Relaxed surfaces of CO4SF2 (P-421m)

Miller indices refer to the conventional cell with roughly a = 4.2 Å, c = 12.3 Å. A slab's termination, or an adsorbate's site, needn't be the most stable one. Unless it was free, the lattice is the bulk crystal's, which may come from another functional.

A (001) slab (2 C, 4 F, 8 O and 2 S atoms), relaxed in r2SCAN+rVV10:
16
Lattice="4.262 0 0 0 4.262 0 0 0 23.7714" pbc="T T F"
F 0.809 1.322 6.808
F 3.453 2.94 6.808
S 0 2.131 7.861
O 3.375 1.244 8.495
O 0.887 3.018 8.495
C 2.131 0 10.773
O 1.31 0.821 10.764
O 2.952 3.441 10.764
O 3.441 1.31 13.008
C 0 2.131 12.998
O 0.821 2.952 13.008
O 1.244 0.887 15.277
O 3.018 3.375 15.277
S 2.131 0 15.911
F 2.94 0.809 16.963
F 1.322 3.453 16.963

A (001) slab (2 C, 4 F, 8 O and 2 S atoms), relaxed in r2SCAN+rVV10:
16
Lattice="4.262 0 0 0 4.262 0 0 0 23.4404" pbc="T T F"
O 3.441 1.31 6.769
C 0 2.131 6.771
O 0.821 2.952 6.769
O 1.244 0.887 9.081
O 3.018 3.375 9.081
S 2.131 0 9.714
F 2.941 0.81 10.765
F 1.321 3.452 10.765
F 0.81 1.321 12.675
F 3.452 2.941 12.675
S 0 2.131 13.726
O 3.375 1.244 14.359
O 0.887 3.018 14.359
C 2.131 0 16.67
O 1.31 0.821 16.671
O 2.952 3.441 16.671

A (102) slab (6 C, 12 F, 24 O and 6 S atoms), relaxed in r2SCAN+rVV10:
48
Lattice="4.262 0 0 0 14.7781 0 0 0 23.3104" pbc="T T F"
O 0.799 2.095 6.735
F 2.991 6.246 7.146
O 1.352 13.763 7.248
O 0.776 10.711 7.697
F 3.419 3.436 7.843
S 4.225 2.108 7.864
C 2.14 13.271 7.942
O 1.323 7.665 8.1
O 3.345 1.082 8.253
F 1.336 5.292 8.409
S 2.179 6.598 8.418
C 4.252 10.21 8.388
O 2.937 12.787 8.635
F 0.82 2.489 9.101
O 3.457 9.696 9.06
O 3.052 6.534 9.519
O 0.869 14.39 10.287
F 2.938 3.704 10.667
O 1.311 11.257 10.769
O 0.823 8.185 11.203
F 3.437 0.937 11.331
C 2.132 10.776 11.434
S 4.252 14.393 11.383
O 1.24 5.132 11.56
O 3.371 13.361 11.75
S 2.121 4.101 11.927
C 0.001 7.718 11.876
F 1.306 2.779 11.979
O 2.954 10.309 12.107
O 3.442 7.237 12.541
F 0.807 0.011 12.644
O 3 4.104 13.024
O 0.921 11.96 13.791
F 2.951 1.227 14.21
O 1.326 8.797 14.251
O 0.806 5.706 14.675
C 2.121 8.284 14.923
S 0.048 11.896 14.893
F 3.467 13.201 14.901
O 1.214 2.634 15.057
O 3.454 10.829 15.21
S 2.094 1.608 15.447
C 0.009 5.223 15.368
F 1.288 0.28 15.467
O 2.907 7.783 15.614
O 3.483 4.731 16.062
F 0.86 12.248 16.164
O 2.93 1.621 16.575

A (103) slab (8 C, 16 F, 32 O and 8 S atoms), relaxed in r2SCAN+rVV10:
64
Lattice="4.262 0 0 0 17.5845 0 0 0 26.4965" pbc="T T F"
F 2.995 2.25 6.782
F 1.343 1.112 7.884
O 1.319 3.506 7.932
S 2.178 2.405 8.09
O 0.776 6.589 8.184
O 1.355 9.682 8.344
O 0.801 12.865 8.477
C 4.249 5.966 8.765
C 2.142 9.063 8.928
O 3.05 2.186 9.171
O 3.451 5.336 9.325
O 2.939 8.453 9.514
S 4.225 12.634 9.581
O 3.348 11.546 9.741
F 2.932 16.792 9.697
F 3.413 13.933 9.839
F 1.305 15.615 10.795
O 1.254 0.419 10.898
F 0.817 12.748 10.872
S 2.131 16.913 11.02
O 0.828 3.471 11.136
O 1.304 6.553 11.309
O 0.872 9.721 11.45
C 0.008 2.876 11.703
C 2.124 5.953 11.871
O 3.018 16.674 12.084
O 3.45 2.271 12.258
O 2.946 5.368 12.444
S 4.254 9.51 12.525
O 3.368 8.431 12.678
F 3.445 10.82 12.738
F 2.941 13.669 12.657
F 0.81 9.644 13.839
F 1.314 12.493 13.758
O 1.237 14.883 13.818
S 2.123 13.803 13.971
O 0.815 0.361 14.053
O 1.319 3.458 14.239
O 0.887 6.64 14.412
C 4.255 17.36 14.626
C 2.139 2.853 14.794
O 3.003 13.592 15.047
O 3.435 16.761 15.187
O 2.959 2.258 15.361
S 0 6.4 15.476
O 3.385 5.31 15.599
F 2.948 10.566 15.624
F 3.436 7.699 15.702
F 1.282 9.38 16.657
F 0.801 6.522 16.8
O 1.218 11.767 16.756
S 2.094 10.679 16.916
O 0.808 14.86 16.983
O 1.32 0.393 17.171
O 0.919 3.543 17.325
C 0.012 14.251 17.568
C 2.118 17.348 17.731
O 2.932 10.449 18.019
O 3.486 13.631 18.153
O 2.907 16.724 18.312
S 0.047 3.324 18.407
O 3.45 2.223 18.565
F 3.474 4.617 18.612
F 0.864 3.479 19.715

A (203) slab (12 C, 24 F, 48 O and 12 S atoms), relaxed in r2SCAN+rVV10 with the first 38 atoms held:
96
Lattice="4.262 0 0 0 27.3206 0 0 0 26.3105" pbc="T T F"
O 2.952 9.284 11.148
F 0.81 13.787 11.108
O 1.244 4.088 11.286
C 0 6.69 11.257
O 1.31 22.715 11.58
F 3.452 27.208 11.56
S 2.131 3.114 11.774
S 0 25.9 11.784
F 1.321 1.806 11.998
O 3.441 6.298 11.978
C 2.131 22.323 12.301
O 3.375 24.925 12.272
F 2.941 15.227 12.45
O 0.821 19.729 12.41
O 0.887 11.098 12.587
O 3.018 3.258 12.854
O 2.952 21.947 13.031
F 0.81 26.45 12.991
C 0 19.354 13.14
O 1.244 16.751 13.169
F 3.452 12.55 13.443
O 1.31 8.058 13.463
S 0 11.242 13.667
S 2.131 15.777 13.657
F 1.321 14.469 13.881
O 3.441 18.961 13.861
C 2.131 7.665 14.184
O 3.375 10.268 14.155
F 2.941 0.569 14.333
O 0.821 5.072 14.293
O 0.887 23.761 14.47
O 3.018 15.921 14.737
O 2.952 7.29 14.914
F 0.81 11.792 14.875
C 0 4.696 15.023
O 1.244 2.094 15.053
O 1.31 20.721 15.347
F 3.452 25.213 15.327
F 3.016 4.684 6.735
O 0.816 0.509 6.867
O 1.403 6.262 7.53
F 3.434 1.97 7.806
O 1.366 24.779 7.764
S 4.242 0.656 7.986
S 2.219 5.202 7.959
F 1.336 3.93 8.094
C 2.153 24.373 8.513
O 3.364 27.003 8.496
F 2.979 17.264 8.644
O 0.778 21.79 8.604
O 0.824 13.128 8.801
O 3.094 5.23 9.061
F 0.837 1.185 9.168
O 2.948 23.976 9.261
O 1.315 18.806 9.392
C 4.254 21.38 9.352
O 1.362 10.053 9.641
F 3.425 14.577 9.727
S 4.234 13.264 9.909
S 2.17 17.791 9.855
F 1.324 16.498 10.03
O 3.458 20.955 10.083
C 2.152 9.664 10.395
O 3.351 12.284 10.399
O 0.815 7.074 10.525
F 2.941 2.564 10.568
O 0.885 25.757 10.702
O 3.043 17.881 10.953
S 2.119 1.107 15.537
S 0.009 23.91 15.558
O 3.444 4.303 15.747
F 1.299 27.124 15.736
C 2.111 20.311 16.08
O 3.395 22.929 16.053
O 0.814 17.722 16.176
F 2.956 13.208 16.264
O 0.911 9.122 16.376
O 2.989 1.233 16.633
O 2.904 19.915 16.83
F 0.819 24.468 16.754
O 1.225 14.713 16.941
C 0.017 17.329 16.924
O 1.334 6.041 17.251
F 3.453 10.498 17.306
S 2.102 13.738 17.448
S 0.038 9.206 17.475
F 1.292 12.425 17.629
O 3.489 16.927 17.673
O 3.448 8.188 17.934
C 2.13 5.609 17.978
O 0.82 2.994 18.066
O 2.941 13.882 18.566
O 2.916 5.191 18.722
F 0.848 9.728 18.688
C 0.037 2.611 18.836
O 3.53 2.215 19.608

A (101) slab (6 C, 12 F, 24 O and 6 S atoms), relaxed in r2SCAN+rVV10 with the first 21 atoms held:
48
Lattice="4.262 0 0 0 12.8023 0 0 0 26.5031" pbc="T T F"
O 1.31 11.299 10.819
O 3.018 6.462 10.922
O 3.375 0.784 11.178
C 2.131 11.017 11.59
F 0.81 2.398 11.665
O 0.821 8.467 12.079
O 2.952 10.752 12.367
F 2.941 4.02 12.78
C 0 8.203 12.856
O 1.244 5.633 13.268
O 0.887 12.758 13.524
O 3.441 7.921 13.627
S 2.131 4.741 13.894
F 3.452 1.518 14.157
F 1.321 3.481 14.308
S 0 0.258 14.571
O 1.31 9.88 14.838
O 3.018 5.043 14.941
O 3.375 12.168 15.197
C 2.131 9.598 15.608
F 0.81 0.979 15.684
O 1.394 12.795 6.694
C 2.164 12.516 7.515
O 0.78 9.978 8.009
O 2.946 12.25 8.332
F 2.972 5.482 8.741
C 4.254 9.673 8.804
O 1.297 7.116 9.224
O 0.854 1.409 9.485
O 3.456 9.353 9.584
S 2.153 6.193 9.847
F 3.426 2.952 10.17
F 1.312 4.94 10.221
S 4.248 1.692 10.554
O 0.832 7.048 16.103
O 2.945 9.327 16.39
F 2.959 2.575 16.859
C 0.032 6.777 16.901
O 1.226 4.163 17.297
O 0.964 11.375 17.559
O 3.503 6.498 17.702
S 2.103 3.278 17.948
F 3.468 0.007 18.312
F 1.295 2.006 18.326
S 0.088 11.574 18.643
O 2.941 3.594 19.031
O 3.532 10.592 19.227
F 0.884 12.272 19.773

A (111) slab (8 C, 16 F, 32 O and 8 S atoms), relaxed in r2SCAN+rVV10 with the first 24 atoms held:
64
Lattice="6.0273 0 0 3.0137 12.4425 0 0 0 26.5425" pbc="T T F"
O 3.266 1.476 11.401
O 5.775 1.476 11.401
O 7.534 6.891 11.46
S 4.521 2.09 11.555
O 4.521 11.428 11.976
F 2.652 4.953 12.27
F 6.389 4.953 12.27
S 1.507 5.973 12.524
O 7.534 11.261 12.648
F 4.521 2.832 12.92
O 3.36 8.796 13.229
C 4.521 8.805 13.231
O 5.681 8.796 13.229
F 1.507 2.657 13.622
C 7.534 10.97 13.772
O 7.534 6.283 13.895
O 0.252 0.746 14.325
O 2.761 0.746 14.325
O 4.521 6.161 14.384
S 1.507 1.36 14.479
O 7.534 10.698 14.9
F 3.375 4.224 15.194
F 5.666 4.224 15.194
S 4.521 5.243 15.448
O 4.521 0.253 6.828
O 3.36 10.257 7.354
C 4.521 10.258 7.365
O 5.681 10.257 7.354
F 1.507 4.178 7.759
C 7.534 12.428 7.955
O 2.759 2.251 8.412
O 6.282 2.251 8.412
S 1.507 2.867 8.583
O 4.521 7.675 8.61
O 7.534 12.172 9.089
F 3.375 5.7 9.324
F 5.666 5.7 9.324
S 4.521 6.704 9.624
O 4.521 11.993 9.725
F 1.507 3.57 9.97
O 2.668 9.52 10.303
O 6.374 9.52 10.303
C 7.534 9.533 10.308
F 4.521 3.386 10.699
C 4.521 11.703 10.848
O 4.521 6.949 11.009
O 4.521 10.571 15.552
F 1.507 2.102 15.845
O 2.668 8.068 16.16
O 6.373 8.068 16.16
C 7.534 8.073 16.151
F 4.521 1.94 16.584
C 4.521 10.256 16.67
O 4.521 5.558 16.818
O 1.507 5.329 17.087
O 3.269 0.042 17.338
O 5.772 0.042 17.338
S 4.521 0.668 17.476
O 4.521 9.952 17.789
F 2.651 3.581 18.252
F 6.39 3.581 18.252
S 1.507 4.628 18.308
F 4.521 1.439 18.819
O 1.507 5.216 19.583

A (100) slab (6 C, 12 F, 24 O and 6 S atoms), relaxed in r2SCAN+rVV10 with the first 24 atoms held:
48
Lattice="4.262 0 0 0 12.072 0 0 0 28.0937" pbc="T T F"
O 1.244 8.67 10.996
O 1.31 1.125 11.062
F 2.941 6.986 11.073
C 2.131 1.116 11.883
S 2.131 8.037 11.883
O 2.952 1.125 12.703
F 1.321 6.986 12.693
O 3.018 8.67 12.77
O 0.887 3.402 13.127
F 3.452 5.086 13.204
O 0.821 10.947 13.193
S 0 4.035 14.014
C 0 10.956 14.014
F 0.81 5.086 14.823
O 3.441 10.947 14.834
O 3.375 3.402 14.901
O 1.31 1.125 15.324
F 2.941 6.986 15.335
O 1.244 8.67 15.258
C 2.131 1.116 16.145
S 2.131 8.037 16.145
O 2.952 1.125 16.965
F 1.321 6.986 16.954
O 3.018 8.67 17.032
O 1.373 1.091 6.691
C 2.142 1.113 7.559
O 2.923 1.143 8.419
O 0.808 3.369 8.83
F 3.4 5.076 8.892
O 0.76 10.965 8.887
S 4.213 4.046 9.714
C 4.23 10.956 9.735
F 0.793 5.108 10.475
O 3.341 3.449 10.642
O 3.428 10.925 10.573
O 0.929 3.423 17.397
F 3.452 5.059 17.522
O 0.838 10.947 17.45
S 0.047 4.031 18.309
C 0.036 10.968 18.291
F 0.85 5.101 19.098
O 3.506 10.984 19.138
O 3.473 3.363 19.219
O 1.192 8.613 19.521
F 2.94 6.994 19.724
S 2.067 8.044 20.466
F 1.266 7.001 21.285
O 2.892 8.754 21.353

A (112) slab (8 C, 16 F, 32 O and 8 S atoms), relaxed in r2SCAN+rVV10 with the first 22 atoms held:
64
Lattice="6.0273 0 0 0 13.4931 0 0 0 25.4371" pbc="T T F"
O 1.507 4.952 11
F 0.362 2.885 11.37
F 2.652 2.885 11.37
C 4.521 9.78 11.444
F 4.521 0.673 11.546
S 1.507 3.825 11.839
F 1.507 0.35 12.193
O 4.521 9.27 12.487
O 0.252 11.825 12.465
O 2.761 11.825 12.465
S 1.507 12.391 12.748
O 3.36 6.428 13.139
C 4.521 6.437 13.143
O 5.681 6.428 13.139
O 1.507 8.96 13.106
O 1.507 3.831 13.244
O 4.521 3.606 13.696
F 3.375 1.539 14.066
F 5.666 1.539 14.066
C 1.507 8.433 14.14
F 1.507 12.82 14.242
S 4.521 2.479 14.536
F 1.507 3.095 6.773
O 0.253 1.071 6.988
O 2.761 1.071 6.988
S 1.507 1.631 7.288
O 3.36 9.158 7.713
C 4.521 9.157 7.724
O 5.681 9.158 7.713
O 1.507 11.666 7.769
O 4.521 6.348 8.377
F 3.374 4.265 8.644
F 5.667 4.265 8.644
F 1.507 2.018 8.797
C 1.507 11.128 8.796
S 4.521 5.179 9.155
F 4.521 1.729 9.513
O 1.507 10.604 9.833
O 3.268 13.198 9.751
O 5.773 13.198 9.751
S 4.521 0.272 10.045
O 0.346 7.768 10.436
C 1.507 7.779 10.443
O 2.668 7.768 10.436
O 4.521 10.305 10.409
O 4.521 5.118 10.561
F 4.521 12.521 14.937
O 1.507 7.917 15.179
O 3.266 10.501 15.215
O 5.775 10.501 15.215
S 4.521 11.07 15.497
O 4.521 7.678 15.737
O 4.521 2.49 15.941
O 0.346 5.095 15.863
C 1.507 5.101 15.855
O 2.668 5.095 15.863
O 1.507 2.211 16.155
C 4.521 7.172 16.784
F 0.363 0.246 16.896
F 2.651 0.246 16.896
F 4.521 11.495 16.988
S 1.507 1.252 17.186
O 4.521 6.694 17.84
O 1.507 1.538 18.561

A (201) slab (10 C, 20 F, 40 O and 10 S atoms), relaxed in r2SCAN+rVV10 with the first 38 atoms held:
80
Lattice="4.262 0 0 0 24.5174 0 0 0 27.0861" pbc="T T F"
F 0.81 3.756 11.193
O 0.887 14.281 11.328
C 0 9.678 11.416
F 1.321 17.887 11.523
F 3.452 15.926 11.696
C 2.131 24.134 11.804
O 3.018 19.531 11.892
F 2.941 5.539 12.027
O 1.244 7.211 12.243
O 3.441 9.526 12.222
S 0 14.75 12.311
O 2.952 24.001 12.614
O 0.821 21.7 12.704
S 2.131 6.433 13.007
O 1.31 11.657 13.096
O 3.375 13.973 13.075
F 0.81 15.644 13.291
O 0.887 1.652 13.426
C 0 21.566 13.514
F 1.321 5.257 13.622
F 3.452 3.297 13.795
C 2.131 11.505 13.902
O 3.018 6.902 13.99
F 2.941 17.427 14.125
O 1.244 19.099 14.342
O 3.441 21.414 14.321
S 0 2.121 14.41
O 2.952 11.372 14.712
O 0.821 9.071 14.803
S 2.131 18.321 15.105
O 3.375 1.344 15.173
O 1.31 23.546 15.194
F 0.81 3.015 15.39
O 0.887 13.54 15.525
C 0 8.937 15.613
F 1.321 17.146 15.72
F 3.452 15.185 15.893
C 2.131 23.394 16.001
O 1.386 0.528 6.703
C 2.158 0.391 7.558
O 2.942 0.265 8.406
O 0.773 22.48 8.464
O 1.407 12.39 8.815
O 0.841 2.382 9.23
C 4.242 22.317 9.296
F 3.441 4.055 9.61
C 2.185 12.26 9.664
F 2.952 18.155 9.936
O 1.265 19.835 10.128
O 3.44 22.136 10.116
S 4.237 2.873 10.221
O 2.976 12.139 10.508
O 0.808 9.816 10.594
S 2.14 19.055 10.902
O 3.349 2.11 10.999
O 1.311 24.283 10.996
O 3.017 18.789 16.09
F 2.948 4.798 16.277
O 3.454 8.796 16.433
O 1.214 6.436 16.453
S 0.015 14.025 16.516
O 2.945 23.256 16.816
O 0.835 20.961 16.9
S 2.092 5.666 17.238
O 3.417 13.245 17.307
F 0.838 14.937 17.465
O 0.957 0.949 17.634
C 0.032 20.833 17.731
F 1.284 4.473 17.817
F 3.458 2.492 18.121
O 2.929 6.152 18.256
F 2.946 16.678 18.432
O 1.195 18.302 18.534
O 3.501 20.697 18.566
S 0.076 1.331 18.664
O 3.519 0.466 19.407
S 2.072 17.571 19.357
F 0.868 2.217 19.659
F 1.275 16.392 19.97
O 2.897 18.107 20.36

A (113) slab (10 C, 20 F, 40 O and 10 S atoms), relaxed in r2SCAN+rVV10 with the first 32 atoms held:
80
Lattice="6.0273 0 0 3.0137 15.0822 0 0 0 25.5268" pbc="T T F"
C 1.507 6.039 10.556
O 7.534 14.947 11.264
F 7.534 10.337 11.44
O 1.507 5.351 11.49
C 1.507 2.447 11.63
O 2.668 2.439 11.624
O 6.373 2.439 11.624
F 3.375 12.545 11.662
F 5.666 12.545 11.662
O 4.521 14.645 11.668
O 3.266 7.869 11.926
O 5.775 7.869 11.926
O 4.521 4.936 12.044
F 4.521 9.903 12.019
S 4.521 8.376 12.305
S 4.521 13.386 12.292
C 4.521 4.233 12.968
O 4.521 13.141 13.676
O 4.521 3.545 13.902
F 4.521 8.53 13.852
O 3.36 0.633 14.037
C 4.521 0.64 14.042
O 5.681 0.633 14.037
F 2.652 10.738 14.075
F 6.389 10.738 14.075
O 7.534 12.838 14.08
O 2.761 6.063 14.338
O 6.28 6.063 14.338
F 7.534 8.097 14.431
O 1.507 3.13 14.457
S 1.507 6.569 14.718
S 7.534 11.579 14.705
F 0.36 1.121 6.807
F 2.653 1.121 6.807
C 1.507 6.094 6.787
O 2.668 6.099 6.776
O 6.373 6.099 6.776
O 1.507 3.216 6.923
O 3.267 11.528 7.028
O 5.774 11.528 7.028
F 4.521 13.557 7.194
O 4.521 8.555 7.277
S 4.521 12.019 7.43
S 1.507 1.924 7.474
C 4.521 7.841 8.191
O 1.507 1.61 8.846
F 4.521 12.123 8.982
O 4.521 7.14 9.118
O 3.36 4.246 9.208
O 5.681 4.246 9.208
C 4.521 4.254 9.217
F 6.391 14.36 9.246
F 8.678 14.36 9.246
O 4.521 1.379 9.267
O 2.759 9.699 9.503
O 6.282 9.699 9.503
O 1.507 6.743 9.632
F 7.534 11.733 9.625
S 4.521 0.115 9.881
S 7.534 10.205 9.892
C 1.507 2.425 15.379
O 7.534 11.339 16.089
O 1.507 1.729 16.307
F 1.507 6.727 16.261
O 4.521 11.043 16.291
O 3.36 13.92 16.475
C 4.521 13.928 16.469
O 5.681 13.92 16.475
F 3.376 8.96 16.562
F 5.665 8.96 16.562
O 4.521 1.395 16.816
O 3.267 4.266 16.798
O 5.774 4.266 16.798
F 4.521 6.304 16.899
S 4.521 9.873 17.074
S 4.521 4.775 17.182
C 4.521 0.711 17.756
O 4.521 9.833 18.478
O 4.521 0.052 18.711
F 4.521 4.92 18.724

A (110) slab (8 C, 16 F, 32 O and 8 S atoms), relaxed in r2SCAN+rVV10:
64
Lattice="6.0273 0 0 0 12.072 0 0 0 25.15" pbc="T T F"
O 4.521 8.775 6.849
O 4.521 1.076 6.93
F 1.507 5.128 6.854
O 0.255 3.42 7.96
O 2.759 3.42 7.96
S 1.507 4.061 7.975
F 3.374 7.006 7.988
F 5.667 7.006 7.988
C 4.521 1.108 8.089
S 4.521 8.055 8.054
O 0.346 10.93 8.076
C 1.507 10.938 8.088
O 2.668 10.93 8.076
F 1.507 5.082 9.146
O 4.521 1.149 9.251
O 4.521 8.6 9.351
O 1.507 8.646 9.812
O 1.507 1.121 9.895
F 4.521 5.095 9.909
O 3.266 3.407 11.047
O 5.775 3.407 11.047
S 4.521 4.039 11.049
C 1.507 1.12 11.056
F 0.363 6.964 11.068
F 2.651 6.964 11.068
S 1.507 8.013 11.067
O 3.36 10.937 11.073
C 4.521 10.946 11.073
O 5.681 10.937 11.073
O 1.507 1.135 12.217
F 4.521 5.084 12.2
O 1.507 8.65 12.32
O 4.521 8.65 12.83
O 4.521 1.135 12.933
F 1.507 5.084 12.95
C 4.521 1.12 14.094
O 0.252 3.407 14.103
O 2.762 3.407 14.103
S 1.507 4.039 14.101
F 3.376 6.964 14.082
F 5.665 6.964 14.082
S 4.521 8.013 14.083
O 0.346 10.937 14.077
C 1.507 10.946 14.077
O 2.667 10.937 14.077
F 1.507 5.095 15.241
O 4.521 1.121 15.255
O 4.521 8.646 15.338
O 1.507 8.6 15.799
O 1.507 1.149 15.899
F 4.521 5.082 16.004
C 1.507 1.108 17.061
S 1.507 8.055 17.096
O 3.36 10.93 17.074
C 4.521 10.938 17.062
O 5.681 10.93 17.074
O 3.269 3.42 17.19
O 5.772 3.42 17.19
S 4.521 4.061 17.175
F 0.361 7.006 17.162
F 2.653 7.006 17.162
O 1.507 1.076 18.22
F 4.521 5.128 18.296
O 1.507 8.775 18.301

A (210) slab (12 C, 24 F, 48 O and 12 S atoms), relaxed in r2SCAN+rVV10 with the first 36 atoms held:
96
Lattice="9.5301 0 0 0 12.072 0 0 0 26.3596" pbc="T T F"
F 6.805 5.086 11.108
O 7.476 1.125 11.331
O 7.387 8.67 11.302
O 2.303 3.402 11.461
O 2.273 10.947 11.55
C 8.577 1.116 11.698
S 8.577 8.037 11.698
O 5.351 10.947 11.847
O 5.321 3.402 11.936
O 0.148 1.125 12.066
O 0.237 8.67 12.095
F 0.82 5.086 12.289
F 5.127 6.986 12.518
S 1.906 4.035 12.651
C 1.906 10.956 12.651
F 8.215 6.986 12.785
F 2.992 5.086 13.014
O 3.664 1.125 13.237
O 3.575 8.67 13.208
O 8.021 3.402 13.367
O 7.991 10.947 13.456
C 4.765 1.116 13.605
S 4.765 8.037 13.605
O 1.509 3.402 13.842
O 1.539 10.947 13.753
O 5.866 1.125 13.972
O 5.955 8.67 14.001
F 6.538 5.086 14.195
F 1.315 6.986 14.424
S 7.624 4.035 14.558
C 7.624 10.956 14.558
F 4.403 6.986 14.691
F 8.711 5.086 14.92
O 9.382 1.125 15.143
O 9.293 8.67 15.114
O 4.209 3.402 15.273
F 6.984 6.919 6.736
O 5.539 8.701 7.409
O 5.349 1.084 7.469
O 0.302 3.25 7.674
O 0.234 11.034 7.718
C 6.448 1.107 7.842
S 6.684 7.993 7.81
O 7.553 1.142 8.196
O 7.908 8.566 8.201
F 8.461 5.063 8.432
F 3.225 6.969 8.669
S 9.499 3.976 8.827
C 9.444 10.997 8.831
F 6.264 6.976 8.909
F 1.118 4.984 9.113
O 1.724 8.723 9.294
O 1.84 1.119 9.377
O 6.039 3.449 9.534
O 6.027 10.932 9.626
S 2.87 8.037 9.733
C 2.92 1.121 9.802
O 9.123 10.952 9.948
O 9.095 3.435 10.062
O 4.006 1.138 10.214
O 4.069 8.632 10.165
F 4.611 5.131 10.445
F 8.94 6.987 10.613
C 5.694 10.946 10.738
S 5.694 4.061 10.752
F 2.434 7.013 10.817
O 4.14 10.912 15.392
C 0.953 1.135 15.51
S 0.937 8.015 15.526
O 7.227 3.397 15.746
O 7.253 10.948 15.658
O 2.05 1.164 15.889
O 2.121 8.631 15.966
F 2.771 5.097 16.157
F 7.098 7.032 16.356
S 3.848 4.029 16.479
C 3.811 10.947 16.506
F 0.541 6.949 16.582
F 4.958 5.057 16.831
O 5.565 1.134 17.027
O 5.447 8.575 17.147
O 0.418 3.592 17.157
O 0.448 10.966 17.186
C 6.661 1.071 17.401
S 6.689 8.011 17.489
O 3.492 10.972 17.621
O 3.478 3.377 17.668
O 7.75 1.019 17.802
O 7.832 8.729 17.883
C 0.253 10.963 18.332
S 0.458 3.175 18.504
F 6.437 6.905 18.543
O 0.892 1.914 18.944
F 8.604 3.473 19.129
F 1.206 4.263 19.311
O 0.058 10.944 19.475
